Relaxed structures from a DFT study of Ru(C2H5)Cp(CO)2 adsorbed on Ru(0001) precovered with 5.0 C2H5 per nm²

They can include metastable forms and reference structures, such as a clean host or a free molecule. Learned potentials proposed many of the starting structures, and made any amorphous part.

A slab (C16H40Ru100), relaxed in rev-vdW-DF2 with the first 50 atoms held:
156
Lattice="13.5531 0 0 -6.7765 11.7373 0 0 0 30" pbc="T T F"
Ru 0 1.565 6
Ru 2.711 1.565 6
Ru 5.421 1.565 6
Ru 8.132 1.565 6
Ru 10.842 1.565 6
Ru -1.355 3.912 6
Ru 1.355 3.912 6
Ru 4.066 3.912 6
Ru 6.777 3.912 6
Ru 9.487 3.912 6
Ru -2.711 6.26 6
Ru 0 6.26 6
Ru 2.711 6.26 6
Ru 5.421 6.26 6
Ru 8.132 6.26 6
Ru -4.066 8.607 6
Ru -1.355 8.607 6
Ru 1.355 8.607 6
Ru 4.066 8.607 6
Ru 6.776 8.607 6
Ru -5.421 10.955 6
Ru -2.711 10.955 6
Ru 0 10.955 6
Ru 2.711 10.955 6
Ru 5.421 10.955 6
Ru 1.355 0.782 8.138
Ru 4.066 0.782 8.138
Ru 6.777 0.782 8.138
Ru 9.487 0.782 8.138
Ru 12.198 0.782 8.138
Ru 0 3.13 8.138
Ru 2.711 3.13 8.138
Ru 5.421 3.13 8.138
Ru 8.132 3.13 8.138
Ru 10.843 3.13 8.138
Ru -1.355 5.477 8.138
Ru 1.355 5.477 8.138
Ru 4.066 5.477 8.138
Ru 6.777 5.477 8.138
Ru 9.487 5.477 8.138
Ru -2.711 7.825 8.138
Ru 0 7.825 8.138
Ru 2.711 7.825 8.138
Ru 5.421 7.825 8.138
Ru 8.132 7.825 8.138
Ru -4.066 10.172 8.138
Ru -1.355 10.172 8.138
Ru 1.355 10.172 8.138
Ru 4.066 10.172 8.138
Ru 6.777 10.172 8.138
Ru 2.718 6.247 10.248
Ru -1.361 8.613 10.244
Ru 4.068 8.611 10.238
Ru 0.009 10.955 10.247
Ru -0.001 1.561 10.282
Ru 2.705 1.566 10.269
Ru 5.417 1.553 10.267
Ru 8.123 1.559 10.28
Ru 10.843 1.589 10.268
Ru -1.377 3.902 10.28
Ru 1.367 3.919 10.272
Ru 4.056 3.919 10.252
Ru 6.769 3.935 10.276
Ru 9.491 3.907 10.307
Ru 5.425 6.244 10.277
Ru -2.703 6.266 10.287
Ru 0.008 6.264 10.283
Ru 8.112 6.256 10.277
Ru -4.051 8.612 10.273
Ru 1.36 8.623 10.269
Ru 6.769 8.612 10.297
Ru 2.711 10.94 10.252
Ru 5.423 10.942 10.278
Ru -5.423 10.955 10.279
Ru -2.717 10.956 10.274
Ru 9.5 0.749 12.322
Ru 12.213 0.746 12.342
Ru 1.382 0.773 12.333
Ru 4.024 0.789 12.321
Ru 6.755 0.858 12.348
Ru 0.027 3.099 12.318
Ru 2.724 3.133 12.319
Ru 5.366 3.148 12.308
Ru 8.101 3.099 12.341
Ru -1.3 5.478 12.348
Ru 9.502 5.5 12.337
Ru -0.025 7.839 12.306
Ru 2.71 7.836 12.31
Ru 5.411 7.841 12.335
Ru 8.156 7.865 12.341
Ru -4.078 10.213 12.338
Ru 6.811 10.182 12.34
Ru 10.814 3.141 12.438
Ru 1.305 5.442 12.364
Ru 6.778 5.499 12.423
Ru 4.009 5.56 12.398
Ru -2.76 7.803 12.366
Ru -1.343 10.211 12.359
Ru 1.267 10.169 12.382
Ru 4.058 10.235 12.36
C 3.884 6.912 14.088
C -3.85 7.168 14.096
H 3.081 7.776 14.132
C 4.063 11.53 14.083
H 9.96 0.531 14.217
H 11.749 0.486 14.244
C 7.021 1.813 14.244
H 9.496 6.044 14.248
H 8.656 7.626 14.23
C 0.157 10.023 14.247
H 7.709 2.726 14.275
C 0.316 5.204 14.264
H -0.805 5.426 14.322
H 4.838 7.528 14.251
H -0.966 10.327 14.267
H 0.292 2.971 14.47
H -0.163 7.847 14.471
H 5.08 2.859 14.577
C 10.939 3.267 14.621
C 6.811 5.382 14.592
H 7.638 1.07 14.78
H 11.806 2.616 14.807
H -2.276 4.299 14.805
H 7.631 4.68 14.806
H 5.883 4.818 14.755
H 0.725 6.061 14.824
H 0.585 10.857 14.828
C 0.584 3.904 15.018
C 0.257 8.72 15.031
C 5.784 2.153 15.076
H 1.662 3.788 15.211
H 6.588 7.52 15.196
H 5.195 1.242 15.268
H 1.3 8.476 15.28
H 2.586 5.825 15.45
C 3.611 6.211 15.431
H -2.131 7.07 15.437
C -3.095 7.592 15.368
H -2.9 8.674 15.359
H 3.136 10.029 15.372
H 4.917 10.015 15.401
C 4.032 10.666 15.359
H 9.469 1.932 15.59
H 9.028 3.65 15.636
H 4.287 5.363 15.595
C 6.893 6.54 15.597
C 9.877 2.95 15.667
H 6.052 2.619 16.044
H 0.036 3.851 15.977
H 7.913 6.663 15.983
H -0.331 8.75 15.967
H 3.731 6.909 16.279
H -3.673 7.354 16.279
H 4.023 11.295 16.267
H 6.257 6.338 16.477
H 10.319 3.038 16.678
